Relaxed surfaces of HfW2N (P4/nmm)

Miller indices refer to the conventional cell with roughly a = 3.2 Å, c = 11.2 Å. A slab's termination, or an adsorbate's site, needn't be the most stable one. Unless it was free, the lattice is the bulk crystal's, which may come from another functional.

A (001) slab (2 Hf, 2 N and 4 W atoms), relaxed in r2SCAN:
8
Lattice="3.1853 0 0 0 3.1853 0 0 0 23.9344" pbc="T T F"
N 0.796 0.796 7.485
Hf 2.389 2.389 7.803
W 0.796 0.796 9.696
W 2.389 2.389 11.137
W 0.796 0.796 12.797
W 2.389 2.389 14.239
Hf 0.796 0.796 16.132
N 2.389 2.389 16.449
